Relaxed point defects in TlCuPS3 (P21/c)

Each is one defect in a periodic cell, named by the atoms that it adds and removes. Nearby atoms may have rearranged, and its site needn't be the most stable one. Unless it was free, the lattice is the bulk crystal's, which may come from another functional.

One interstitial P atom (Cu8P9S24Tl8, charge +2, atomic moments summing to 0.7 μB), loosely relaxed in r2SCAN:
49
Lattice="-7.2814 0 8.4773 7.8951 0 8.3467 -7.5883 8.644 0.0653" pbc="T T T"
P -5.288 5.691 1.274
Tl -0.453 0.096 2.008
Tl -2.874 3.872 2.377
Cu -4.843 7.21 2.852
P -7.498 5.358 3.835
S -1.517 6.156 4.269
S -1.341 2.208 4.376
S -5.85 6.302 4.547
P 0.317 3.353 4.828
S -3.665 8.302 5.879
S -11.309 8.498 5.854
Cu -2.211 1.453 6.219
Tl 0.78 0.056 6.384
Cu -1.109 5.621 6.418
Cu -8.833 5.66 6.384
Tl -4.155 3.972 6.468
S 0.384 3.977 6.74
S -7.382 3.963 6.755
P -11.15 7.778 7.697
P -3.52 7.647 7.788
S 5.788 1.864 8.201
S -9.636 6.554 8.241
S -1.816 6.605 8.249
S -1.878 1.95 8.38
S 2.428 1.906 8.499
S -5.176 6.668 8.478
S -5.25 1.883 8.631
P 4.156 0.874 8.927
P -3.51 0.899 9.008
S 0.657 4.884 10.077
S -7.256 4.555 10.171
Tl -0.088 0.092 10.356
Cu 1.864 2.965 10.361
Cu -5.793 2.881 10.505
Tl -3.289 4.6 10.466
Cu -4.784 7.259 10.624
S 4.316 0.281 10.844
S -3.193 0.229 10.894
P -7.118 5.213 12.078
S 2.041 2.364 12.508
S -5.436 6.314 12.498
S -5.293 2.392 12.64
S -1.32 2.415 12.634
S -1.328 6.286 12.593
P 0.4 3.362 13.183
Tl -7.01 8.448 14.331
Cu -1.943 1.387 14.5
Tl -3.648 3.986 14.818
S -5.162 6.891 16.405

One interstitial S atom (Cu8P8S25Tl8, charge +2), loosely relaxed in r2SCAN:
49
Lattice="-7.2814 0 8.4773 7.8951 0 8.3467 -7.5883 8.644 0.0653" pbc="T T T"
Tl -3.289 4.604 1.99
Tl -0.013 0.259 2.112
Cu -5.144 7.249 2.155
P -7.331 5.223 3.607
S -5.583 6.199 4.035
S -8.955 6.366 4.089
S -1.559 2.319 4.31
S -1.578 6.235 4.377
S -5.783 2.459 4.58
P 0.139 3.306 4.847
S -11.384 8.373 5.9
S -3.545 8.439 5.905
Cu -2.311 1.383 6.138
Tl -6.768 8.406 6.089
Cu -8.739 6.003 6.31
Tl -3.89 4.177 6.437
Cu -1.11 5.657 6.525
S 0.316 3.939 6.755
S -7.282 4.354 6.856
P -11.279 7.761 7.808
P -3.416 7.775 7.802
S -9.551 6.718 8.23
S -1.895 1.926 8.282
S 6.037 1.973 8.306
S -1.746 6.731 8.344
S -5.143 6.795 8.286
S -5.266 2.073 8.535
S -12.897 6.735 8.5
S 2.655 2.165 8.584
P -3.584 0.991 8.95
P 4.339 1.059 8.851
S 0.476 4.268 10.163
S -7.169 4.835 10.22
Cu -5.826 3.031 10.441
Tl -8.229 8.563 10.37
Tl -2.693 4.389 10.494
Cu -5.504 6.635 10.473
Cu 1.795 2.37 10.699
S -3.459 0.361 10.877
S 4.456 0.416 10.86
S 2.493 0.14 11.144
P -7.232 5.215 12.236
S -5.489 2.377 12.577
S -5.461 6.137 12.673
S -1.248 2.546 12.855
P 0.454 3.555 13.382
Tl -6.68 8.51 14.632
Cu -1.799 1.462 14.661
Tl -3.762 4.234 14.715

One interstitial S atom (Cu8P8S25Tl8, charge +4), loosely relaxed in r2SCAN:
49
Lattice="-7.2814 0 8.4773 7.8951 0 8.3467 -7.5883 8.644 0.0653" pbc="T T T"
Cu -5.404 6.132 1.722
Tl -0.462 0.056 1.985
Tl -2.981 3.686 2.584
P -7.406 5.366 3.834
S -5.59 6.281 4.022
S -1.242 2.174 4.378
S -1.52 6.198 4.466
S -8.99 6.437 4.515
P 0.349 3.415 4.846
S -11.329 8.6 5.797
S -3.627 8.39 5.895
Cu -2.227 1.551 6.218
Tl 0.922 0.123 6.282
Tl -4.167 4.182 6.542
Cu -8.814 5.62 6.616
Cu -1.133 5.553 6.566
S -7.307 3.974 6.83
S 0.408 3.973 6.783
P -11.353 7.906 7.627
P -3.548 7.724 7.803
S -9.544 6.936 8.223
S 5.793 1.919 8.29
S -1.843 6.688 8.302
S -1.919 2.057 8.368
S 2.447 2.02 8.532
S -5.214 6.751 8.469
S -5.33 1.961 8.726
P -3.568 1.04 8.913
P 4.144 0.933 8.968
S -7.378 4.667 10.232
S 0.516 4.895 10.153
S -10.474 6.766 10.276
Cu 1.865 3.103 10.386
Tl 0.299 0.418 10.555
Cu -5.832 3.057 10.55
Cu -4.815 7.27 10.631
Tl -3.098 4.801 10.653
S -3.105 0.083 10.804
S 4.279 0.299 10.877
P -7.15 5.296 12.135
S 2.067 2.385 12.546
S -5.478 6.408 12.546
S -5.218 2.546 12.641
S -1.296 2.496 12.695
P 0.456 3.408 13.241
Cu -1.886 1.467 14.585
Tl -7.012 8.458 14.553
Tl -3.621 4.063 14.847
S -5.053 6.724 16.397

One interstitial S atom (Cu8P8S25Tl8, charge -2), relaxed in r2SCAN:
49
Lattice="-7.2814 0 8.4773 7.8951 0 8.3467 -7.5883 8.644 0.0653" pbc="T T T"
Tl -3.033 4.46 2.047
Tl -0.332 0.105 2.158
Cu -5.042 7.201 2.178
P -7.443 5.297 3.647
S 1.788 2.194 4.114
S -5.711 6.319 4.08
S -1.529 2.259 4.226
S -5.785 2.435 4.289
S -9.088 6.32 4.277
S -1.691 5.881 4.563
P 0.185 3.348 4.714
S -11.411 8.285 5.872
Cu -2.434 1.374 5.982
S -3.552 8.364 5.998
Tl -3.997 4.162 6.328
Cu -8.723 5.852 6.438
Tl -6.714 8.493 6.368
Cu -1.107 5.42 6.644
S 0.344 3.736 6.726
S -7.217 4.232 6.831
P -11.244 7.689 7.786
P -3.404 7.628 7.881
S -2.195 2.085 8.083
S -9.478 6.774 8.267
S -1.666 6.659 8.37
S -5.466 1.834 8.542
S 5.882 1.857 8.457
S -12.817 6.633 8.528
S -5.006 6.579 8.503
S 2.526 1.873 8.608
P -3.684 0.934 8.899
P 4.225 0.832 9.087
S 0.343 4.598 10.113
S -7.337 4.462 10.181
Tl -0.407 1.266 10.281
Cu 1.844 2.923 10.444
Cu -6.006 2.73 10.483
Tl -3.193 4.673 10.498
S -3.344 0.327 10.797
Cu -4.946 7.35 10.856
S 4.328 0.167 10.971
S -7.166 7.482 11.178
P -7.161 5.42 12.018
S -5.153 5.791 12.656
S -1.279 2.549 12.965
P 0.506 3.507 13.314
Tl -6.832 8.289 14.017
Cu -1.804 1.415 14.771
Tl -3.868 4.084 14.872

One interstitial S atom (Cu8P8S25Tl8, charge +1, atomic moments summing to 0.8 μB), loosely relaxed in r2SCAN:
49
Lattice="-7.2814 0 8.4773 7.8951 0 8.3467 -7.5883 8.644 0.0653" pbc="T T T"
Tl -0.083 0.215 2.062
Tl -3.297 4.541 2.081
Cu -5.194 7.28 2.129
P -7.371 5.253 3.64
S -5.638 6.282 4.028
S 1.736 2.303 4.088
S -9.014 6.343 4.18
S -1.62 2.342 4.323
S -1.479 6.284 4.406
S -5.558 2.648 4.519
P 0.11 3.278 4.845
P -7.292 3.562 5.046
S -11.352 8.353 5.894
S -3.491 8.455 5.922
Cu -2.328 1.391 6.165
Tl -6.738 8.358 6.178
Tl -3.806 4.242 6.443
Cu -8.744 5.94 6.379
Cu -1.067 5.667 6.549
S 0.299 3.904 6.753
S -7.231 4.351 6.886
P -11.307 7.756 7.81
P -3.362 7.78 7.816
S -1.902 1.922 8.298
S -9.61 6.674 8.258
S -5.021 6.676 8.252
S 5.953 1.993 8.404
S -1.644 6.805 8.355
S -5.266 2.096 8.517
S 2.578 2.136 8.489
S -12.938 6.748 8.481
P 4.238 1.058 8.898
P -3.602 0.997 8.957
S 0.429 4.358 10.174
S -7.239 4.792 10.223
Cu -5.877 2.993 10.44
Tl -2.694 4.511 10.418
Cu -5.547 6.62 10.428
Tl -8.288 8.493 10.375
Cu 1.767 2.482 10.627
S -3.498 0.374 10.883
S 4.272 0.44 10.914
S 2.242 0.162 11.066
P -7.182 5.191 12.231
S -5.367 6.003 12.642
S -1.049 2.449 12.902
Tl -6.523 8.59 14.363
Cu -1.729 1.47 14.734
Tl -3.721 4.135 14.671

One interstitial S atom (Cu8P8S25Tl8, charge +3, atomic moments summing to 0.8 μB), relaxed in r2SCAN:
49
Lattice="-7.2814 0 8.4773 7.8951 0 8.3467 -7.5883 8.644 0.0653" pbc="T T T"
Cu -5.431 6.128 1.712
Tl -0.448 0.052 1.984
Tl -2.971 3.704 2.6
P -7.426 5.362 3.806
S -5.638 6.312 4.02
S -1.235 2.188 4.4
S -1.531 6.174 4.467
S -9.028 6.414 4.49
P 0.361 3.42 4.872
S -11.347 8.613 5.782
S -3.605 8.355 5.908
Tl 0.963 0.102 6.247
Cu -2.234 1.533 6.216
Tl -4.137 4.201 6.531
Cu -8.833 5.617 6.593
Cu -1.076 5.615 6.575
S -7.299 4.003 6.827
S 0.417 3.972 6.806
P -11.39 7.909 7.61
P -3.519 7.72 7.824
S -9.572 6.935 8.187
S 5.812 1.93 8.286
S -1.828 6.673 8.339
S -1.93 2.06 8.361
S 2.463 2.023 8.535
S -5.193 6.759 8.494
S -5.331 1.96 8.73
P -3.572 1.027 8.908
P 4.167 0.942 8.968
S 0.457 4.851 10.144
S -10.448 6.745 10.215
S -7.362 4.653 10.253
Cu 1.855 3.093 10.385
Tl 0.296 0.428 10.562
Cu -5.814 3.046 10.561
Tl -3.121 4.779 10.645
Cu -4.802 7.288 10.65
S -3.079 0.061 10.783
S 4.296 0.319 10.882
P -7.154 5.292 12.158
S 2.072 2.405 12.55
S -5.479 6.412 12.551
S -5.209 2.538 12.661
S -1.289 2.488 12.722
P 0.456 3.423 13.243
Tl -7.026 8.447 14.523
Cu -1.892 1.449 14.589
Tl -3.655 4.072 14.863
S -5.101 6.762 16.39

One interstitial S atom (Cu8P8S25Tl8, charge -1, atomic moments summing to 0.7 μB), loosely relaxed in r2SCAN:
49
Lattice="-7.2814 0 8.4773 7.8951 0 8.3467 -7.5883 8.644 0.0653" pbc="T T T"
Tl -0.324 0.124 2.141
Tl -3.099 4.447 2.077
Cu -5.101 7.205 2.153
P -7.458 5.284 3.648
S 1.791 2.255 4.104
S -5.717 6.298 4.062
S -1.54 2.272 4.229
S -9.091 6.326 4.272
S -1.683 5.958 4.495
P 0.167 3.348 4.726
S -11.411 8.296 5.877
Cu -2.422 1.378 5.996
S -3.56 8.352 6.004
Tl -4.015 4.18 6.3
Tl -6.722 8.452 6.322
Cu -8.731 5.873 6.439
Cu -1.119 5.492 6.582
S 0.335 3.807 6.711
S -7.227 4.247 6.831
P -11.246 7.7 7.793
P -3.399 7.641 7.89
S -2.171 2.076 8.096
S -9.487 6.775 8.284
S 5.863 1.881 8.438
S -1.655 6.672 8.356
S -5.46 1.86 8.527
S -5.006 6.588 8.526
S -12.847 6.652 8.498
S 2.507 1.868 8.629
P -3.689 0.946 8.904
P 4.223 0.844 9.079
S 0.327 4.568 10.112
S -7.384 4.469 10.165
Tl -0.468 1.219 10.3
Tl -2.985 4.528 10.412
Cu -6.012 2.747 10.464
Cu 1.8 2.882 10.469
S -3.385 0.318 10.803
Cu -4.876 7.226 10.829
S 4.335 0.16 10.964
S -7.018 7.508 11.286
P -7.178 5.352 12.013
S -5.141 5.767 12.57
S 2.083 2.406 12.653
S -1.301 2.555 12.963
P 0.489 3.502 13.324
Tl -6.748 8.328 14.229
Cu -1.823 1.413 14.759
Tl -3.823 4.106 14.946

One interstitial S atom (Cu8P8S25Tl8, charge -3, atomic moments summing to 0.6 μB), loosely relaxed in r2SCAN:
49
Lattice="-7.2814 0 8.4773 7.8951 0 8.3467 -7.5883 8.644 0.0653" pbc="T T T"
Tl -0.334 0.084 2.144
Tl -3.045 4.324 2.163
Cu -5.032 7.217 2.215
P -7.423 5.317 3.663
S 1.755 2.145 4.146
S -5.676 6.312 4.113
S -1.528 2.173 4.243
S -5.779 2.444 4.313
S -9.081 6.322 4.269
S -1.98 5.775 4.432
P 0.156 3.33 4.725
S -11.448 8.267 5.896
Cu -2.46 1.339 5.996
S -3.591 8.443 5.986
Tl -3.956 4.179 6.34
Tl -6.733 8.455 6.345
Cu -8.729 5.883 6.435
Cu -1.194 5.49 6.509
S 0.301 3.831 6.713
S -7.223 4.254 6.843
P -11.262 7.687 7.814
P -3.418 7.676 7.854
S -2.161 2.039 8.071
S -9.508 6.75 8.283
S -1.677 6.701 8.29
S 5.898 1.861 8.455
S -5.022 6.631 8.477
S -5.437 1.861 8.569
S 2.529 1.899 8.606
S -12.834 6.648 8.573
P -3.664 0.935 8.914
P 4.225 0.856 9.08
S 0.375 4.626 10.13
S -7.35 4.503 10.224
Tl -0.356 1.283 10.293
Tl -3.256 4.501 10.448
Cu -6.023 2.745 10.506
Cu 1.89 2.959 10.457
S -3.327 0.341 10.816
Cu -4.924 7.321 10.822
S 4.334 0.18 10.953
S -7.112 7.556 11.316
P -7.182 5.434 12.102
S -4.814 5.649 12.434
S -1.262 2.556 12.97
P 0.514 3.524 13.328
Tl -6.797 8.208 14.099
Tl -3.833 4.154 14.747
Cu -1.842 1.48 14.782

Tl in place of one Cu atom (Cu7P8S24Tl9, charge +2), loosely relaxed in r2SCAN:
48
Lattice="-7.2814 0 8.4773 7.8951 0 8.3467 -7.5883 8.644 0.0653" pbc="T T T"
Tl -0.414 0.15 1.999
Tl -3.159 4.576 2.04
Cu -5.114 7.211 2.3
P -7.518 5.234 3.681
S -5.744 6.229 4.143
S -1.574 2.529 4.173
S -9.123 6.28 4.363
P 0.201 3.438 4.738
S -3.541 8.387 5.926
S -11.375 8.262 6.047
Tl -1.47 0.843 6.158
Tl -6.298 8.288 6.152
Tl -4.116 4.071 6.403
Cu -1.109 5.737 6.402
Cu -8.717 5.715 6.507
S 0.259 3.977 6.681
S -7.254 4.041 6.803
P -3.445 7.726 7.869
P -11.17 7.658 7.974
S 5.769 1.982 8.349
S -1.736 6.71 8.288
S -9.416 6.688 8.355
S -5.12 6.699 8.447
S -1.855 1.941 8.549
S 2.39 1.926 8.546
S -5.223 1.92 8.599
S -12.821 6.682 8.641
P 4.129 0.955 9.024
P -3.532 0.904 9.125
S 0.273 4.603 10.123
S -7.289 4.668 10.121
Cu -5.889 2.946 10.424
Cu 1.703 2.888 10.407
Tl -2.986 4.562 10.561
Cu -4.785 7.252 10.619
Tl -0.12 0.228 10.682
S 4.273 0.28 10.91
S -3.368 0.255 11.02
P -7.133 5.311 12.026
S -5.389 6.266 12.495
S 2.092 2.345 12.564
S -5.483 2.363 12.566
S -8.75 6.334 12.736
S -1.272 2.414 12.778
P 0.479 3.384 13.249
Cu -1.881 1.521 14.678
Tl -6.676 8.494 14.715
Tl -3.858 4.127 14.863

Tl in place of one P atom (Cu8P7S24Tl9, charge +2), loosely relaxed in r2SCAN:
48
Lattice="-7.2814 0 8.4773 7.8951 0 8.3467 -7.5883 8.644 0.0653" pbc="T T T"
Tl -3.527 4.529 1.939
Tl -7.985 8.608 2.049
Cu -5.08 7.195 2.211
P -7.511 5.251 3.547
S -5.786 6.22 4.042
S 2.109 1.867 4.365
S -1.321 1.967 4.556
P 0.435 2.858 4.827
S -2.461 6.347 4.904
S -3.367 8.017 5.808
S -11.264 8.612 6.092
S 0.619 4.253 6.258
Tl -6.977 8.08 6.303
Cu -1.115 5.557 6.429
Cu -8.84 5.763 6.398
Cu -2.143 1.52 6.504
Tl -4.259 3.874 6.49
S -7.363 4.058 6.679
P -3.375 7.573 7.921
P -11.154 7.82 7.94
S 5.786 1.987 7.991
S -1.648 6.601 8.349
S -9.448 6.726 8.304
S 2.439 1.928 8.358
S -12.798 6.762 8.527
S -1.893 2.083 8.606
S -5.037 6.652 8.626
P 4.218 0.996 8.794
S -5.23 2.031 9.078
P -3.485 0.955 9.271
S 0.276 4.576 9.994
S -7.665 4.172 10.208
Cu 1.765 2.898 10.255
Tl 0.005 0.489 10.41
Tl -2.942 4.563 10.477
S 4.454 0.555 10.73
Cu -4.637 7.512 10.687
S -3.177 0.082 11.044
Cu -6.108 2.859 11.063
Tl -7.256 5.881 11.847
S 2.086 2.4 12.459
S -1.271 2.375 12.598
S -1.246 6.301 12.561
S -5.38 7.107 12.69
P 0.433 3.407 13.111
Cu -1.755 1.193 14.389
Tl -3.426 4.106 14.733
Tl 1.134 0.179 14.808

Tl in place of one P atom (Cu8P7S24Tl9, charge -2), loosely relaxed in r2SCAN:
48
Lattice="-7.2814 0 8.4773 7.8951 0 8.3467 -7.5883 8.644 0.0653" pbc="T T T"
Tl -0.599 0.409 2.139
Tl -2.923 4.425 2.158
Cu -4.952 7.113 2.274
P -7.47 5.255 3.633
S -5.723 6.209 4.113
S 1.732 2.207 4.269
S -9.062 6.292 4.364
S -1.614 2.377 4.485
P 0.148 3.452 4.83
S -3.869 8.396 5.951
S -11.054 8.365 6.077
Tl -6.941 8.538 6.314
Cu -2.095 1.435 6.384
Tl -4.08 4.084 6.381
Cu -1.123 5.849 6.389
Cu -8.638 5.695 6.494
S -7.249 3.939 6.732
S 0.259 4.115 6.778
P -3.62 7.739 7.839
P -10.973 7.673 7.958
S 5.657 1.971 8.18
S -1.887 6.754 8.285
S -9.276 6.609 8.396
S -1.717 1.936 8.52
S 2.283 1.961 8.457
S -12.638 6.667 8.592
S -5.219 6.701 8.568
S -5.061 1.875 8.677
P 4.031 0.997 8.922
P -3.356 0.876 9.135
S -7.394 4.124 9.751
S 0.227 4.657 10.068
Cu 1.629 2.925 10.311
Cu -5.958 2.641 10.577
Tl -3.04 4.52 10.616
Tl -0.154 0.244 10.737
Cu -4.672 7.241 10.686
S 4.211 0.472 10.848
S -3.242 0.197 11.023
Tl -7.046 5.541 11.743
S 2.055 2.329 12.444
S -4.821 6.278 12.641
S -1.315 2.405 12.712
S -8.914 6.724 12.905
P 0.454 3.369 13.16
Cu -2.068 1.432 14.528
Tl -6.351 8.167 14.523
Tl -3.923 4.165 14.792

Tl in place of one P atom (Cu8P7S24Tl9, charge -4), loosely relaxed in r2SCAN:
48
Lattice="-7.2814 0 8.4773 7.8951 0 8.3467 -7.5883 8.644 0.0653" pbc="T T T"
Tl -0.436 0.346 2.135
Cu -4.896 7.121 2.274
Tl -2.897 3.982 2.428
P -7.557 5.331 3.558
S -5.906 6.411 4.077
S -1.278 2.205 4.496
P 0.276 3.715 4.68
S -2.536 5.638 4.668
S -3.783 8.431 5.945
S -11.205 8.535 6.073
Tl 0.785 0.217 6.205
Cu -2.154 1.557 6.355
Tl -4.08 3.971 6.418
Cu -8.793 5.726 6.375
Cu -1.286 5.595 6.488
S -7.334 4.047 6.706
S 0.433 4.194 6.725
P -3.593 7.762 7.842
P -10.954 7.764 7.91
S 5.843 1.875 8.15
S -1.901 6.729 8.311
S -9.199 6.799 8.254
S 2.495 2.114 8.43
S -1.861 2.081 8.495
S -12.534 6.643 8.581
S -5.241 6.821 8.586
S -5.181 1.734 8.818
P 4.167 1.022 8.901
P -3.387 0.888 9.176
S -7.449 4.152 9.869
S 0.271 4.696 10
Cu 1.851 3.116 10.301
Tl 0.141 0.686 10.406
Cu -5.916 2.812 10.638
Tl -3.447 4.495 10.695
Cu -4.611 7.28 10.729
S 4.292 0.483 10.837
S -3.093 0.132 11.019
Tl -7.579 6.312 11.463
S 2.089 2.466 12.462
S -4.855 6.143 12.598
S -1.345 6.252 12.577
S -1.267 2.409 12.674
S -5.328 2.444 12.763
P 0.444 3.468 13.138
Tl -6.451 7.628 14.443
Cu -1.98 1.442 14.503
Tl -3.663 4.366 14.66

Tl in place of one P atom (Cu8P7S24Tl9, charge +3, atomic moments summing to 0.8 μB), loosely relaxed in r2SCAN:
48
Lattice="-7.2814 0 8.4773 7.8951 0 8.3467 -7.5883 8.644 0.0653" pbc="T T T"
Tl -3.489 4.499 1.843
Tl -7.963 8.554 2.138
Cu -5.047 7.194 2.219
P -7.51 5.252 3.546
S -5.819 6.273 4.041
S -5.714 2.478 4.14
S 2.155 1.837 4.39
S -1.284 1.947 4.528
P 0.476 2.849 4.769
S -2.662 6.262 4.945
S -3.369 8.025 5.821
S 0.673 4.35 6.11
S -11.291 8.517 6.063
Cu -2.153 1.442 6.446
Cu -1.135 5.557 6.357
Cu -8.808 5.762 6.376
Tl -6.949 8.079 6.36
Tl -4.247 3.797 6.586
S -7.331 4.066 6.701
P -3.344 7.537 7.919
P -11.134 7.762 7.924
S 5.764 1.981 8.019
S -1.591 6.602 8.311
S -9.417 6.692 8.297
S 2.43 1.872 8.38
S -1.886 2.053 8.535
S -12.771 6.721 8.549
S -4.994 6.574 8.588
P 4.215 0.946 8.812
S -5.196 1.981 9.094
P -3.445 0.901 9.249
S 0.301 4.55 9.999
Cu 1.816 2.882 10.274
S -7.545 4.204 10.278
Tl -0.04 0.681 10.441
Tl -2.894 4.535 10.435
Cu -4.773 7.559 10.611
S 4.447 0.477 10.741
S -3.104 0.054 11.032
Cu -6.036 2.833 11.072
Tl -7.558 5.902 12.015
S -5.985 7.735 12.38
S -1.2 2.362 12.634
S -1.273 6.263 12.551
P 0.502 3.428 13.131
Cu -1.711 1.17 14.408
Tl -3.336 4.047 14.73
Tl 1.158 0.3 15.091

Tl in place of one P atom (Cu8P7S24Tl9, charge +1, atomic moments summing to 0.7 μB), loosely relaxed in r2SCAN:
48
Lattice="-7.2814 0 8.4773 7.8951 0 8.3467 -7.5883 8.644 0.0653" pbc="T T T"
Tl -3.189 4.4 1.718
Tl -0.398 0.235 2.114
Cu -5.044 7.149 2.205
P -7.467 5.208 3.586
S -5.734 6.183 4.053
S -9.083 6.274 4.261
S -1.546 2.366 4.488
P 0.181 3.364 4.913
S -2.292 6.378 5.062
S -3.335 8.006 5.908
S -11.169 8.498 6.045
Tl -7.002 8.242 6.156
Cu -2.171 1.527 6.395
Tl -4.206 3.935 6.377
Cu -8.739 5.718 6.426
S -7.317 3.99 6.702
Cu -1.1 5.592 6.722
S 0.434 4.04 6.807
P -11.056 7.756 7.916
P -3.396 7.572 8.023
S 5.783 1.923 8.126
S -9.327 6.724 8.304
S 2.424 1.885 8.397
S -1.831 1.999 8.546
S -12.695 6.694 8.517
S -5.073 6.626 8.646
S -1.675 6.67 8.573
S -5.191 1.896 8.735
P 4.172 0.958 8.89
P -3.461 0.91 9.173
S -7.512 4.391 9.76
S 0.288 4.529 10.042
Cu 1.743 2.826 10.293
Tl -0.034 0.391 10.48
Cu -6.072 2.934 10.504
Tl -2.927 4.448 10.545
S 4.362 0.483 10.833
Cu -4.623 7.344 10.765
S -3.299 0.183 11.037
Tl -7.225 5.642 11.846
S 2.079 2.313 12.481
S -5.48 2.391 12.616
S -1.285 2.337 12.664
S -5.253 6.749 12.756
P 0.443 3.345 13.14
Cu -1.785 1.221 14.49
Tl -3.824 4.462 14.53
Tl -6.443 8.64 14.798

Tl in place of one P atom (Cu8P7S24Tl9, charge -1, atomic moments summing to 0.7 μB), relaxed in r2SCAN:
48
Lattice="-7.2814 0 8.4773 7.8951 0 8.3467 -7.5883 8.644 0.0653" pbc="T T T"
Tl -0.576 0.334 2.055
Tl -2.979 4.489 2.156
Cu -4.945 7.1 2.254
P -7.466 5.255 3.634
S -5.721 6.215 4.108
S 1.761 2.22 4.251
S -9.065 6.294 4.352
S -1.594 2.398 4.474
P 0.178 3.368 4.895
S -3.849 8.38 5.963
S -11.083 8.391 6.057
Tl -6.919 8.455 6.316
Cu -2.107 1.444 6.358
Tl -4.148 4.148 6.39
Cu -1.151 5.834 6.395
Cu -8.642 5.697 6.483
S -7.259 3.945 6.734
S 0.296 4.143 6.771
P -10.981 7.686 7.941
P -3.607 7.738 7.854
S 5.664 1.974 8.186
S -1.879 6.739 8.305
S -9.279 6.631 8.375
S -1.729 1.94 8.501
S 2.299 1.967 8.462
S -12.636 6.661 8.567
S -5.216 6.717 8.6
S -5.08 1.883 8.676
P 4.042 0.996 8.927
P -3.373 0.886 9.124
S -7.424 4.131 9.772
S 0.245 4.652 10.067
Cu 1.641 2.912 10.328
Cu -5.985 2.643 10.572
Tl -2.943 4.5 10.591
Tl -0.16 0.267 10.708
Cu -4.656 7.228 10.735
S 4.231 0.448 10.853
S -3.247 0.197 11.008
Tl -7.067 5.557 11.734
S 2.063 2.326 12.46
S -1.311 2.401 12.71
S -4.884 6.295 12.682
S -8.969 6.656 12.901
P 0.457 3.367 13.16
Cu -2.058 1.429 14.529
Tl -6.411 8.244 14.558
Tl -3.825 4.164 14.825

Tl in place of one P atom (Cu8P7S24Tl9, charge -3, atomic moments summing to 0.7 μB), loosely relaxed in r2SCAN:
48
Lattice="-7.2814 0 8.4773 7.8951 0 8.3467 -7.5883 8.644 0.0653" pbc="T T T"
Tl -0.585 0.52 2.182
Tl -2.976 4.299 2.21
Cu -4.911 7.134 2.304
P -7.484 5.29 3.656
S -5.745 6.267 4.132
S 1.763 2.294 4.325
S -2.116 6.22 4.437
S -9.088 6.297 4.386
S -1.549 2.411 4.497
P 0.184 3.645 4.726
S -3.912 8.459 5.978
Tl -3.889 4.249 6.082
S -11.066 8.401 6.102
Tl -6.968 8.613 6.261
Cu -2.061 1.451 6.367
Cu -1.225 5.801 6.408
Cu -8.639 5.688 6.503
S 0.319 4.212 6.731
S -7.243 3.949 6.764
P -3.667 7.738 7.845
P -10.942 7.692 7.976
S 5.633 1.917 8.225
S -1.924 6.775 8.287
S -9.254 6.617 8.399
S -1.66 1.926 8.508
S 2.257 1.96 8.493
S -12.604 6.686 8.622
S -5.262 6.696 8.554
S -4.993 1.888 8.74
P 3.991 0.967 8.958
P -3.297 0.879 9.169
S -7.482 3.935 9.817
S 0.233 4.712 10.082
Cu 1.673 3.018 10.328
Tl 0.016 0.435 10.639
Cu -5.897 2.636 10.633
Tl -3.112 4.44 10.636
Cu -4.727 7.154 10.722
S 4.152 0.405 10.877
S -3.132 0.168 11.044
Tl -7.197 5.881 11.484
S 2.071 2.379 12.457
S -4.72 6.054 12.641
S -1.288 2.411 12.745
P 0.47 3.406 13.195
Tl -6.29 7.745 14.416
Cu -2.087 1.468 14.553
Tl -3.837 4.155 14.783

Tl in place of one S atom (Cu8P8S23Tl9, charge +1), loosely relaxed in r2SCAN:
48
Lattice="-7.2814 0 8.4773 7.8951 0 8.3467 -7.5883 8.644 0.0653" pbc="T T T"
Cu -5.132 7.405 2.208
Tl -8.253 8.578 2.177
Tl -3.543 4.788 2.389
P -7.49 5.293 3.581
S -5.79 6.369 4.039
S -1.59 2.562 4.253
S -9.134 6.286 4.283
S 1.786 2.436 4.358
S -1.531 6.42 4.402
P 0.126 3.582 4.78
S -11.192 8.353 5.936
S -3.757 8.334 5.959
Cu -2.173 1.438 6.068
Tl -3.868 4.198 6.355
Cu -8.632 5.809 6.416
Tl -6.907 8.641 6.418
Cu -1.176 5.843 6.537
S -7.116 4.188 6.685
S 0.278 4.162 6.71
P -11.02 7.696 7.832
P -3.657 7.728 7.879
S -1.684 1.948 8.229
S 5.69 1.902 8.224
S -9.323 6.658 8.315
S -1.953 6.689 8.387
S -5.042 1.954 8.534
S 2.347 2 8.499
S -12.696 6.758 8.544
S -5.309 6.753 8.589
P -3.299 0.945 8.909
P 4.043 0.967 8.984
Tl -7.409 3.62 9.668
S 0.245 4.653 10.026
Cu 1.692 2.969 10.347
Tl -2.937 4.51 10.622
Tl 0.003 0.251 10.72
Cu -4.832 7.286 10.728
Cu -5.222 1.888 10.767
S -3.287 0.403 10.889
S 4.217 0.366 10.895
P -7.196 5.445 12.008
S 2.165 2.431 12.473
S -5.427 6.343 12.625
S -1.195 2.41 12.781
P 0.541 3.444 13.171
Cu -1.959 1.375 14.559
Tl -6.503 8.423 14.721
Tl -3.824 4.224 14.861

Tl in place of one S atom (Cu8P8S23Tl9, charge +3), loosely relaxed in r2SCAN:
48
Lattice="-7.2814 0 8.4773 7.8951 0 8.3467 -7.5883 8.644 0.0653" pbc="T T T"
Tl -3.875 4.693 1.99
Tl -8.168 8.48 2.134
Cu -5.178 7.418 2.234
P -7.454 5.29 3.649
S -5.739 6.339 4.087
S -1.608 2.526 4.292
S -9.107 6.284 4.306
S 1.791 2.417 4.378
P 0.11 3.398 4.89
S -11.223 8.373 5.947
S -3.736 8.434 5.882
Cu -2.191 1.43 6.131
Tl -4.065 4.266 6.31
Cu -0.97 5.871 6.254
Tl -6.959 8.448 6.361
Cu -8.678 5.785 6.458
S -7.199 4.127 6.758
S 0.272 4.088 6.804
P -11.073 7.717 7.849
P -3.575 7.727 7.756
S -1.842 6.672 8.147
S 5.759 1.91 8.266
S -1.733 1.964 8.277
S -9.376 6.683 8.34
S -5.222 6.703 8.434
S 2.413 1.957 8.533
S -5.095 2.02 8.573
S -12.757 6.78 8.552
P -3.362 0.967 8.938
P 4.113 0.906 8.984
Tl -7.522 3.816 9.851
S 0.321 4.634 10.083
Cu 1.754 2.928 10.403
Tl -2.779 4.463 10.441
Tl -0.014 0.35 10.596
Cu -4.873 7.245 10.571
Cu -5.315 1.82 10.786
S 4.26 0.229 10.876
S -3.343 0.422 10.914
S 2.151 2.389 12.555
S -5.408 6.438 12.562
P -7.186 5.562 12.695
S -8.926 6.539 12.694
S -1.212 2.421 12.762
P 0.517 3.425 13.209
Cu -1.922 1.432 14.589
Tl 1.2 0.18 14.795
Tl -3.595 4.115 14.857
